Relaxed structures from a DFT study of interstitial H in amorphous InGaZnO4 (cooled at 270 K/ps)

They can include metastable forms and reference structures, such as a clean host or a free molecule. Learned potentials proposed many of the starting structures, and made any amorphous part.

A periodic cell (Ga24HIn24O96Zn24, charge +1), relaxed in HSE06:
169
Lattice="12.9055 0 0 0 12.9055 0 0 0 12.9055" pbc="T T T"
Zn 11.712 1.941 0.019
O 6.095 9.597 0.142
Zn 11.008 11.101 0.084
In 10.201 7.628 0.342
O 0.437 0.915 0.432
Ga 4.012 2.774 0.379
O 2.96 9.922 0.576
In 3.669 6.265 0.801
Zn 1.364 11.305 0.753
O 10.596 5.624 0.901
In 0.426 6.901 0.864
O 12.601 10.467 0.905
O 5.517 12.421 0.904
O 8.015 3.926 1.147
O 1.136 4.944 1.106
O 9.22 11.23 1.141
O 8.471 8.502 1.313
In 9.499 0.439 1.484
O 10.564 2.421 1.617
O 5.457 2.721 1.604
Zn 9.758 4.207 1.837
O 11.687 7.828 1.937
Ga 1.388 1.262 1.969
O 2.963 2.314 1.99
In 6.502 8.626 2.008
O 4.579 7.824 2.09
O 1.852 7.678 2.246
Ga 3.122 9.015 2.18
O 1.93 12.448 2.226
Ga 6.798 3.689 2.396
O 3.733 5.227 2.586
Zn 12.257 9.608 2.583
Zn 6.406 11.996 2.613
Zn 9.045 9.98 2.684
O 7.968 0.257 2.889
O 0.529 2.568 2.935
In 1.951 4.161 2.882
O 11.1 0.157 2.955
Zn 10.711 6.717 3.218
In 4.682 1.816 3.283
O 7.099 10.246 3.254
In 11.517 2.13 3.53
O 6.502 5.174 3.453
O 3.603 10.097 3.549
O 9.494 5.18 3.592
O 10.676 10.184 3.818
O 4.846 12.74 3.819
In 4.689 6.5 3.91
O 6.822 2.563 3.958
O 6.526 7.631 4.006
O 0.697 9.405 3.985
In 2.791 11.943 3.991
Ga 7.974 6.287 4.12
O 9.187 7.764 4.138
In 1.276 7.398 4.222
Ga 8.074 1.188 4.447
Ga 11.008 11.93 4.353
O 9.61 2.266 4.555
O 1.6 5.359 4.563
O 12.098 7.185 4.668
O 4.182 3.062 4.816
O 2.155 0.693 4.996
O 3.257 7.774 5.061
O 12.737 11.931 5.113
In 6.955 9.232 5.286
In 6.039 3.986 5.412
O 11.627 4.283 5.354
Ga 3.605 9.537 5.438
O 12.476 1.906 5.553
In 9.535 4.089 5.566
In 10.407 8.714 5.553
Ga 0.47 10.255 5.569
Zn 5.497 12.239 5.623
O 9.893 12.699 5.598
O 7.871 5.337 5.783
O 5.242 10.317 5.831
O 7.201 0.329 5.865
O 4.78 5.619 5.852
O 2.253 10.725 5.881
Zn 3.137 2.006 6.019
Ga 11.887 5.987 6.003
Ga 0.622 0.446 6.066
Zn 2.761 5.096 6.111
O 8.702 9.906 6.104
Zn 10.659 1.424 6.441
Ga 0.119 3.486 6.5
O 12.069 9.502 6.621
O 10.353 6.728 6.736
O 2.023 3.373 6.855
O 4.648 0.559 7.015
O 6.688 7.886 7.028
O 6.575 2.952 7.071
In 8.751 11.743 7.057
O 0.246 5.362 7.159
H 11.52 12.256 7.206
O 9.804 2.909 7.285
O 11.995 0.17 7.421
Zn 8.194 6.462 7.385
In 4.854 7.036 7.511
O 1.65 0.713 7.641
Ga 6.442 1.176 7.586
O 3.082 6.038 7.87
O 3.579 8.738 7.895
Ga 3.328 0.154 8.222
O 12.592 2.966 8.316
O 7.348 12.583 8.326
O 10.223 11.406 8.437
Zn 11.482 9.952 8.48
Zn 10.624 6.809 8.658
O 8.791 7.906 8.69
O 8.121 5.075 8.808
Zn 2.186 7.628 8.793
Zn 6.703 3.735 8.894
Zn 3.079 4.496 8.93
Ga 7.085 8.519 8.934
O 6.177 10.214 8.909
Ga 1.255 2.069 9.02
Ga 0.195 4.969 8.998
O 3.276 11.415 9.009
Ga 4.362 9.888 9.087
In 10.399 3.211 9.216
O 3.2 1.545 9.447
O 6.279 1.806 9.384
O 11.306 5.144 9.516
O 5.657 7.436 9.517
O 11.347 8.349 9.493
In 11.572 12.799 9.497
O 0.929 6.511 9.641
O 4.729 4.053 9.706
O 12.536 11.054 9.786
O 10.196 1.285 9.907
O 1.533 3.847 9.873
Ga 6.866 11.704 9.864
Ga 4.72 2.229 10.223
In 1.568 11.088 10.165
O 0.557 0.843 10.263
O 1.614 9.032 10.287
Zn 9.587 8.46 10.463
Ga 8.373 5.327 10.612
Zn 12.869 7.913 10.586
O 7.472 8.822 10.891
O 4.324 9.483 10.961
O 8.245 11.623 11.049
O 9.502 3.825 11.092
O 5.576 12.26 11.097
O 6.928 4.421 11.239
Zn 9.195 0.394 11.292
Zn 5.175 5.156 11.317
O 9.425 6.614 11.358
Ga 5.777 8.26 11.395
Ga 1.505 0.8 11.843
In 11.086 5.12 11.815
Zn 2.704 8.646 11.839
O 12.397 3.515 11.935
O 2.263 11.996 11.926
O 5.133 1.975 11.995
In 1.503 4.086 12.101
O 12.103 7.019 12.114
O 10.129 9.425 12.107
O 2.509 2.256 12.178
Zn 7.92 3.136 12.313
O 5.189 6.816 12.309
Ga 6.222 0.546 12.442
O 2.156 7.004 12.514
In 8.155 10.121 12.536
In 4.54 11.034 12.543
O 10.685 0.18 12.595
O 7.929 1.197 12.615
O 3.688 4.474 12.561

A periodic cell (Ga24HIn24O96Zn24, charge +1), relaxed in r2SCAN:
169
Lattice="12.9055 0 0 0 12.9055 0 0 0 12.9055" pbc="T T T"
Zn 11.744 1.967 0.095
O 6.103 9.626 0.14
In 10.242 7.725 0.235
Zn 11.031 11.141 0.159
Ga 3.981 2.821 0.331
O 0.513 0.998 0.436
O 2.987 9.872 0.611
O 10.681 5.717 0.83
In 3.753 6.26 0.785
In 0.467 6.972 0.803
Zn 1.458 11.286 0.784
O 12.659 10.524 0.91
O 5.518 12.459 0.9
O 7.924 4.035 1.021
O 1.016 4.931 1.039
O 9.265 11.257 1.238
O 8.502 8.525 1.286
Zn 9.738 4.23 1.541
O 5.391 2.711 1.579
In 9.589 0.472 1.672
O 10.571 2.504 1.715
O 11.724 7.949 1.839
O 2.874 2.336 1.96
In 6.522 8.608 1.98
Ga 1.288 1.261 2.086
O 4.603 7.785 2.086
Ga 3.131 8.973 2.219
Ga 6.771 3.665 2.318
O 1.857 7.633 2.282
O 1.875 12.441 2.295
O 3.696 5.201 2.593
Zn 12.297 9.688 2.589
Zn 6.414 11.994 2.586
Zn 9.072 9.974 2.734
In 1.862 4.176 2.835
O 7.982 0.205 2.949
Zn 10.732 6.818 3.04
O 0.435 2.578 3.066
O 11.115 0.352 3.191
O 7.102 10.24 3.231
In 4.562 1.833 3.274
O 9.469 5.253 3.283
O 6.509 5.149 3.414
O 3.666 10.01 3.601
In 11.356 2.406 3.804
O 10.73 10.248 3.834
O 4.903 12.745 3.79
O 6.744 2.521 3.872
In 4.686 6.489 3.905
H 9.996 4.805 4.047
O 6.549 7.601 3.981
O 9.22 7.752 4.043
O 0.683 9.379 4.013
In 2.9 11.882 3.964
Ga 7.989 6.271 4.07
In 1.24 7.359 4.264
Ga 7.968 1.194 4.467
Ga 11.05 11.982 4.466
O 1.575 5.304 4.598
O 12.052 7.024 4.593
O 2.368 0.811 4.83
O 9.421 2.228 4.819
O 4.229 3.071 4.886
O 10.941 4.262 5.056
O 3.246 7.732 5.095
O 12.837 11.994 5.109
In 6.924 9.245 5.235
In 6.093 3.978 5.351
In 10.45 8.659 5.494
Ga 3.62 9.482 5.613
Ga 0.515 10.294 5.575
Zn 5.499 12.235 5.603
O 7.932 5.315 5.714
Ga 0.854 0.484 5.84
O 12.636 1.989 5.821
O 5.253 10.35 5.848
O 7.23 0.212 5.88
O 4.835 5.591 5.868
Ga 11.679 5.736 5.853
O 2.293 10.764 5.874
O 10.099 12.639 5.873
O 8.72 9.856 6.003
Zn 2.847 5.12 6.054
Zn 3.334 1.961 6.158
In 9.132 3.677 6.342
O 12.086 9.505 6.544
O 10.357 6.748 6.712
Zn 10.935 1.167 6.866
O 7.07 2.896 6.892
Ga 0.456 3.292 6.938
O 4.753 0.603 7.027
O 2.325 3.426 7.042
O 6.636 7.908 6.964
O 12.892 5.052 7.075
In 8.746 11.633 7.056
Zn 8.203 6.55 7.252
O 1.851 0.574 7.447
In 4.844 6.983 7.537
Ga 6.6 1.161 7.564
O 10.231 2.718 7.72
O 3.666 8.844 7.72
O 2.998 6.104 7.846
O 12.199 0.153 7.941
Ga 3.486 0.124 8.302
Zn 11.517 9.769 8.346
O 7.526 12.662 8.407
Zn 2.155 7.856 8.51
O 8.175 5.045 8.596
Zn 10.604 6.849 8.626
O 8.703 7.85 8.643
O 9.942 10.938 8.587
O 0.057 2.806 8.705
O 0.406 7.287 8.696
Ga 0.651 1.089 8.79
Zn 2.942 4.357 8.808
Ga 7.057 8.583 8.844
O 6.213 10.307 8.844
Zn 6.73 3.776 8.935
Ga 0.232 5.51 8.933
O 3.262 11.372 9.015
Ga 4.4 9.906 9.077
O 6.256 1.915 9.252
O 11.394 5.221 9.525
O 5.622 7.538 9.488
O 3.24 1.388 9.562
O 4.652 4.073 9.615
O 11.126 8.379 9.577
In 11.17 12.259 9.594
In 10.969 3.036 9.657
O 12.483 10.706 9.867
Ga 6.971 11.722 9.897
O 1.53 4.847 10.036
O 10.387 1.119 10.169
Ga 4.696 2.249 10.179
O 1.734 9.053 10.275
In 1.532 11.142 10.253
O 0.709 0.289 10.415
Ga 8.48 5.329 10.418
Zn 9.439 8.589 10.428
Zn 12.826 8.232 10.454
O 7.484 8.959 10.843
O 6.944 4.464 10.986
O 4.38 9.517 10.95
O 9.54 3.863 11.082
O 8.329 11.703 11.124
O 5.644 12.301 11.078
Zn 5.154 5.193 11.204
O 9.406 6.652 11.29
Ga 5.83 8.312 11.401
Zn 9.219 0.489 11.518
O 12.287 3.432 11.746
In 11.14 5.245 11.737
Zn 2.782 8.628 11.821
Ga 1.669 0.809 11.9
O 5.157 2.046 11.953
In 1.457 4.203 12.002
O 12.224 7.116 11.967
O 2.513 2.384 12.053
O 10.145 9.544 12.101
O 2.465 12.001 12.05
Zn 7.859 3.215 12.189
O 5.276 6.822 12.267
Ga 6.215 0.602 12.444
O 3.745 4.523 12.53
O 2.221 6.998 12.507
In 4.519 11.086 12.522
In 8.168 10.204 12.603
O 7.89 1.316 12.656
O 10.72 0.223 12.805

A periodic cell (Ga24HIn24O96Zn24, charge +1), relaxed in HSE06:
169
Lattice="12.9055 0 0 0 12.9055 0 0 0 12.9055" pbc="T T T"
Zn 11.739 1.967 0.104
O 6.113 9.624 0.142
Zn 11.023 11.127 0.172
Ga 3.981 2.821 0.342
In 10.227 7.697 0.253
O 0.512 1.002 0.442
O 2.998 9.896 0.622
O 10.649 5.701 0.809
In 3.765 6.265 0.78
In 0.477 6.968 0.802
Zn 1.453 11.3 0.798
O 12.654 10.528 0.929
O 5.528 12.449 0.879
O 7.913 4.002 1.029
O 1.028 4.94 1.029
O 9.247 11.255 1.224
O 8.494 8.514 1.3
O 5.376 2.716 1.6
Zn 9.72 4.225 1.551
In 9.596 0.461 1.675
O 10.559 2.496 1.727
O 11.718 7.92 1.829
O 2.872 2.348 1.985
In 6.521 8.615 1.979
Ga 1.283 1.28 2.093
O 4.603 7.804 2.09
Ga 3.126 8.978 2.217
Ga 6.76 3.667 2.327
O 1.84 7.655 2.283
O 1.869 12.465 2.299
O 3.691 5.228 2.586
Zn 12.286 9.659 2.591
Zn 6.4 12.004 2.583
Zn 9.052 9.989 2.727
In 1.862 4.189 2.821
O 7.974 0.225 2.928
O 0.418 2.61 3.035
Zn 10.733 6.822 3.069
O 11.102 0.35 3.2
O 7.083 10.239 3.23
In 4.562 1.84 3.285
O 9.46 5.256 3.286
O 6.504 5.146 3.424
O 3.602 10.044 3.597
In 11.359 2.403 3.791
O 10.707 10.249 3.834
O 4.863 12.757 3.797
O 6.745 2.53 3.879
In 4.689 6.493 3.899
H 9.978 4.807 4.043
O 6.549 7.601 3.976
O 0.658 9.346 4.026
In 2.845 11.912 3.986
Ga 7.982 6.265 4.085
O 9.217 7.736 4.077
In 1.239 7.343 4.254
Ga 7.964 1.198 4.454
Ga 11.047 11.976 4.468
O 1.6 5.305 4.581
O 12.064 6.993 4.589
O 9.426 2.213 4.816
O 2.265 0.779 4.882
O 4.238 3.031 4.916
O 10.914 4.263 5.064
O 3.25 7.738 5.072
O 12.816 11.965 5.129
In 6.913 9.234 5.238
In 6.081 3.974 5.357
In 10.418 8.672 5.506
Ga 3.602 9.494 5.555
Ga 0.491 10.265 5.575
Zn 5.494 12.231 5.599
O 7.929 5.304 5.72
O 12.632 2.017 5.79
O 5.24 10.333 5.818
O 7.233 0.212 5.864
O 4.84 5.598 5.854
Ga 11.652 5.739 5.856
O 2.262 10.737 5.881
O 10.111 12.645 5.878
Ga 0.773 0.443 5.966
O 8.693 9.871 6
Zn 2.858 5.116 6.052
Zn 3.27 1.932 6.15
In 9.119 3.664 6.316
O 12.063 9.472 6.537
O 10.354 6.766 6.722
Zn 10.938 1.214 6.815
O 7.065 2.896 6.884
Ga 0.447 3.314 6.903
O 4.777 0.584 7.042
O 2.308 3.442 7.04
O 6.642 7.898 6.967
In 8.742 11.651 7.036
O 12.875 5.064 7.067
Zn 8.216 6.548 7.266
O 1.93 0.623 7.47
In 4.843 7.006 7.523
Ga 6.598 1.161 7.557
O 10.195 2.717 7.718
O 3.662 8.835 7.748
O 12.341 0.253 7.824
O 3.023 6.104 7.843
Ga 3.537 0.124 8.332
Zn 11.514 9.775 8.348
O 7.509 12.646 8.389
Zn 2.16 7.84 8.532
O 10.002 11.027 8.525
O 8.166 5.059 8.612
Zn 10.637 6.867 8.633
O 8.717 7.879 8.642
O 0.05 2.85 8.686
O 0.423 7.24 8.735
Ga 0.76 1.184 8.809
Zn 2.959 4.372 8.812
Zn 6.733 3.777 8.938
Ga 0.234 5.462 8.939
Ga 7.061 8.57 8.858
O 6.216 10.288 8.858
O 3.289 11.374 9.031
Ga 4.407 9.891 9.088
O 6.261 1.914 9.247
O 11.393 5.212 9.527
O 5.621 7.537 9.483
In 11.274 12.337 9.452
O 3.261 1.395 9.579
In 10.949 3.043 9.634
O 4.664 4.07 9.623
O 11.147 8.399 9.593
O 12.538 10.782 9.751
Ga 6.967 11.713 9.888
O 1.537 4.82 10.049
O 10.452 1.112 10.157
Ga 4.717 2.258 10.19
In 1.554 11.154 10.237
O 1.715 9.071 10.304
O 0.731 0.325 10.396
Ga 8.488 5.315 10.425
Zn 9.448 8.555 10.446
Zn 12.84 8.183 10.467
O 7.483 8.928 10.856
O 6.957 4.456 10.995
O 4.385 9.511 10.961
O 9.553 3.852 11.071
O 8.318 11.669 11.113
O 5.641 12.29 11.068
Zn 5.17 5.181 11.224
O 9.416 6.635 11.287
Ga 5.827 8.304 11.403
Zn 9.255 0.432 11.485
In 11.143 5.233 11.739
O 12.296 3.442 11.764
Zn 2.77 8.66 11.843
Ga 1.663 0.804 11.913
O 5.153 2.036 11.965
In 1.453 4.183 12.011
O 12.235 7.08 11.981
O 2.446 11.995 12.042
O 2.506 2.377 12.086
O 10.135 9.508 12.128
Zn 7.867 3.196 12.188
O 5.288 6.818 12.279
Ga 6.222 0.59 12.422
O 3.749 4.52 12.543
O 2.238 7.024 12.535
In 4.53 11.08 12.521
O 7.897 1.293 12.583
In 8.168 10.184 12.597
O 10.71 0.219 12.819

A periodic cell (Ga24HIn24O96Zn24, charge +1), relaxed in r2SCAN:
169
Lattice="12.9055 0 0 0 12.9055 0 0 0 12.9055" pbc="T T T"
In 10.197 7.705 0.026
Zn 11.693 1.998 0.123
O 6.041 9.611 0.236
Zn 10.985 11.18 0.198
Ga 3.893 2.751 0.351
O 0.431 0.971 0.474
O 10.505 5.704 0.628
O 2.918 9.838 0.645
In 3.654 6.225 0.804
In 0.375 6.936 0.815
Zn 1.403 11.233 0.81
O 12.598 10.488 0.906
O 5.463 12.46 0.946
O 7.867 3.837 1.011
O 0.921 4.896 1.012
O 9.173 11.278 1.175
O 8.485 8.505 1.255
In 9.517 0.519 1.607
O 5.333 2.606 1.572
Zn 9.62 4.317 1.603
O 10.5 2.557 1.672
O 11.602 7.884 1.831
O 2.813 2.292 1.962
Ga 1.231 1.212 2.136
O 4.553 7.75 2.075
In 6.504 8.57 2.054
Ga 6.694 3.596 2.315
O 1.799 7.564 2.287
Ga 3.067 8.926 2.258
O 1.873 12.407 2.265
O 3.62 5.136 2.583
Zn 12.218 9.618 2.561
Zn 6.377 11.94 2.614
Zn 9.059 10.014 2.679
In 1.779 4.151 2.813
O 7.934 0.184 2.898
O 0.353 2.591 2.996
O 11.061 0.381 3.127
O 9.311 5.464 3.126
Zn 10.577 6.848 3.085
In 4.508 1.778 3.297
O 7.135 10.207 3.271
O 6.388 5.064 3.407
O 3.654 10.011 3.579
In 11.296 2.483 3.756
O 10.684 10.268 3.826
O 4.896 12.7 3.844
O 6.687 2.459 3.888
In 4.62 6.429 3.879
O 0.659 9.338 3.943
Ga 7.922 6.202 4.033
O 6.475 7.534 3.988
In 2.874 11.894 3.974
In 1.14 7.316 4.281
O 9.016 7.868 4.302
Ga 7.933 1.15 4.426
Ga 11.075 12.019 4.406
O 1.51 5.282 4.585
O 2.217 0.825 4.737
O 9.401 2.174 4.729
O 11.9 7.079 4.704
O 4.199 3.012 4.92
O 3.194 7.706 5.037
O 12.87 11.983 5
O 10.976 4.232 5.199
In 7.12 9.115 5.258
In 6.058 3.929 5.365
In 10.495 8.702 5.513
Ga 0.572 10.305 5.477
Ga 3.666 9.448 5.561
Zn 5.606 12.091 5.605
O 12.632 2.051 5.725
O 7.876 5.232 5.678
O 5.368 10.195 5.786
O 2.335 10.753 5.832
O 7.331 0.141 5.882
Ga 0.76 0.461 5.937
O 4.804 5.568 5.857
O 10.249 12.648 5.915
Zn 2.803 5.146 6.038
Ga 11.485 5.788 5.98
Zn 3.171 1.952 6.1
In 9.162 3.629 6.197
O 8.794 9.844 6.288
O 12.187 9.499 6.481
Zn 11.044 1.249 6.835
Ga 0.37 3.385 6.845
O 7.085 2.876 6.915
O 4.9 0.462 7.006
O 2.252 3.48 7.025
O 10.233 6.811 6.987
O 12.868 5.152 7.061
O 6.775 7.814 7.074
In 8.866 11.747 7.12
Zn 8.239 6.475 7.179
O 2.105 0.627 7.314
In 4.858 7.011 7.452
Ga 6.627 1.143 7.559
O 3.643 8.852 7.611
O 12.586 0.301 7.71
O 10.178 2.7 7.706
O 3.003 6.138 7.818
H 8.866 9.029 7.771
Ga 3.635 0.019 8.235
Zn 11.85 9.703 8.3
Zn 2.154 7.859 8.459
O 7.599 12.714 8.468
O 0.107 2.831 8.643
O 10.229 11.075 8.593
O 7.869 5.267 8.672
O 0.386 7.349 8.69
O 8.785 8.592 8.661
Ga 1.116 1.306 8.786
Zn 2.89 4.43 8.784
Zn 6.623 3.769 8.907
Ga 0.184 5.566 8.902
O 6.199 10.321 8.876
O 3.398 11.314 9.024
Zn 10.37 6.963 9.071
Ga 6.999 8.594 9.052
Ga 4.431 9.717 9.114
O 6.129 1.9 9.225
O 5.359 7.769 9.428
In 11.618 12.443 9.407
O 3.161 1.334 9.461
O 11.384 5.188 9.5
In 11.01 2.992 9.615
O 4.554 4.05 9.65
O 11.172 8.567 9.656
O 12.718 10.762 9.701
Ga 6.921 11.731 9.88
O 1.484 4.905 10.025
O 10.458 1.042 10.059
Zn 9.752 9.834 10.13
Ga 4.588 2.233 10.184
In 1.71 11.124 10.25
O 0.726 0.35 10.326
O 1.789 9.015 10.265
Ga 8.381 5.244 10.456
Zn 12.878 8.202 10.481
O 8.427 11.431 10.925
O 9.487 3.766 10.995
O 6.881 4.353 11.045
O 9.476 6.602 10.963
O 7.369 8.747 10.952
O 4.321 9.555 11.057
O 5.697 12.248 11.15
Zn 5.103 5.095 11.278
Zn 9.275 0.295 11.364
Ga 5.711 8.334 11.582
O 12.27 3.369 11.687
In 11.113 5.166 11.661
Ga 1.547 0.79 11.938
O 5.049 1.966 11.95
O 12.19 7.095 11.941
Zn 2.731 8.593 11.874
O 2.438 2.351 12.003
In 1.422 4.205 11.975
O 10.143 9.62 12.079
O 2.422 12.01 12.074
Zn 7.914 3.082 12.16
O 5.165 6.764 12.268
Ga 6.175 0.596 12.487
O 7.916 1.154 12.515
O 2.134 6.954 12.51
O 3.674 4.465 12.566
In 8.111 10.093 12.602
In 4.462 11.088 12.602
O 10.68 0.23 12.764

A periodic cell (Ga24HIn24O96Zn24, charge +1), relaxed in HSE06:
169
Lattice="12.9055 0 0 0 12.9055 0 0 0 12.9055" pbc="T T T"
In 10.202 7.694 0.029
Zn 11.689 2.001 0.135
O 6.054 9.609 0.227
Zn 10.984 11.168 0.208
Ga 3.895 2.758 0.355
O 0.436 0.978 0.476
O 10.468 5.7 0.597
O 2.933 9.86 0.648
In 3.674 6.226 0.791
In 0.392 6.937 0.809
Zn 1.407 11.251 0.825
O 12.601 10.499 0.926
O 5.474 12.445 0.921
O 7.86 3.824 1.016
O 0.934 4.906 1.005
O 8.482 8.502 1.249
O 9.17 11.271 1.173
In 9.544 0.504 1.638
O 5.32 2.613 1.586
Zn 9.608 4.319 1.602
O 10.499 2.553 1.697
O 11.609 7.86 1.822
O 2.814 2.309 1.979
In 6.511 8.574 2.044
Ga 1.232 1.236 2.132
O 4.562 7.759 2.068
Ga 3.077 8.926 2.245
Ga 6.69 3.595 2.317
O 1.782 7.597 2.288
O 1.863 12.431 2.282
O 3.609 5.171 2.575
Zn 12.22 9.597 2.564
Zn 6.382 11.953 2.603
Zn 9.052 10.018 2.68
In 1.78 4.169 2.803
O 7.943 0.194 2.896
O 0.355 2.608 2.999
O 9.31 5.473 3.119
Zn 10.588 6.846 3.104
O 11.062 0.38 3.157
In 4.51 1.787 3.303
O 7.128 10.201 3.263
O 6.386 5.06 3.41
O 3.621 10.024 3.57
In 11.298 2.483 3.758
O 10.678 10.268 3.831
O 4.883 12.711 3.836
O 6.694 2.465 3.885
In 4.631 6.436 3.87
Ga 7.926 6.196 4.032
O 6.488 7.532 3.965
O 0.638 9.32 3.967
In 2.866 11.905 3.972
In 1.148 7.317 4.272
O 9.018 7.86 4.325
Ga 7.932 1.155 4.428
Ga 11.073 12.01 4.425
O 1.525 5.296 4.569
O 9.407 2.164 4.74
O 11.906 7.069 4.713
O 2.215 0.81 4.767
O 4.217 2.997 4.929
O 3.205 7.712 5.021
O 12.86 11.978 5.031
O 10.966 4.228 5.205
In 7.118 9.106 5.249
In 6.059 3.933 5.359
In 10.491 8.697 5.519
Ga 3.661 9.456 5.53
Ga 0.563 10.299 5.485
Zn 5.598 12.093 5.602
O 12.637 2.051 5.731
O 7.883 5.216 5.67
O 4.81 5.577 5.841
O 5.366 10.186 5.757
O 2.327 10.746 5.819
O 7.322 0.144 5.875
O 10.238 12.637 5.926
Ga 0.757 0.459 5.951
Zn 2.809 5.144 6.035
Ga 11.484 5.781 5.984
Zn 3.168 1.95 6.106
In 9.158 3.619 6.192
O 8.784 9.845 6.279
O 12.169 9.501 6.483
Zn 11.037 1.256 6.818
Ga 0.374 3.38 6.85
O 7.071 2.87 6.901
O 4.894 0.448 7.02
O 2.251 3.481 7.022
O 10.234 6.803 6.987
O 12.864 5.141 7.065
O 6.769 7.808 7.052
In 8.862 11.735 7.121
Zn 8.232 6.468 7.168
O 2.094 0.626 7.336
In 4.854 7.034 7.431
Ga 6.622 1.137 7.551
O 3.637 8.854 7.62
O 12.574 0.318 7.715
O 10.157 2.694 7.705
O 3.026 6.136 7.814
H 8.846 9.033 7.76
Ga 3.627 0.022 8.25
Zn 11.837 9.738 8.3
Zn 2.163 7.845 8.476
O 7.589 12.694 8.452
O 0.095 2.833 8.643
O 8.77 8.601 8.646
O 10.219 11.092 8.603
O 7.887 5.254 8.661
O 0.407 7.312 8.723
Ga 1.104 1.311 8.791
Zn 2.909 4.439 8.791
Zn 6.63 3.765 8.901
Ga 0.192 5.533 8.91
O 6.193 10.318 8.882
O 3.388 11.315 9.033
Zn 10.389 6.959 9.063
Ga 6.993 8.597 9.052
Ga 4.428 9.721 9.114
O 6.143 1.894 9.219
O 5.364 7.766 9.407
In 11.611 12.458 9.395
O 3.174 1.344 9.465
O 11.394 5.169 9.505
In 10.989 2.992 9.601
O 4.573 4.042 9.647
O 11.179 8.572 9.639
O 12.72 10.798 9.684
Ga 6.925 11.724 9.878
O 1.492 4.873 10.034
O 10.482 1.048 10.088
Zn 9.749 9.817 10.127
Ga 4.608 2.231 10.179
In 1.703 11.131 10.248
O 0.738 0.36 10.328
O 1.772 9.036 10.283
Ga 8.397 5.239 10.439
Zn 12.871 8.187 10.481
O 9.487 6.597 10.94
O 7.369 8.745 10.945
O 8.419 11.425 10.934
O 9.495 3.766 10.983
O 6.896 4.365 11.036
O 4.329 9.548 11.054
O 5.69 12.243 11.136
Zn 5.117 5.09 11.279
Zn 9.276 0.294 11.379
Ga 5.718 8.337 11.582
O 12.27 3.386 11.713
In 11.111 5.165 11.654
Ga 1.549 0.787 11.94
Zn 2.725 8.619 11.882
O 5.04 1.963 11.95
O 2.432 2.349 12.035
In 1.413 4.184 11.98
O 12.195 7.082 11.953
O 10.139 9.601 12.083
O 2.411 12.006 12.068
Zn 7.91 3.09 12.157
O 5.173 6.768 12.263
Ga 6.169 0.59 12.466
O 7.895 1.163 12.475
O 2.154 6.981 12.536
O 3.681 4.466 12.567
In 8.12 10.083 12.601
In 4.472 11.083 12.589
O 10.668 0.23 12.791
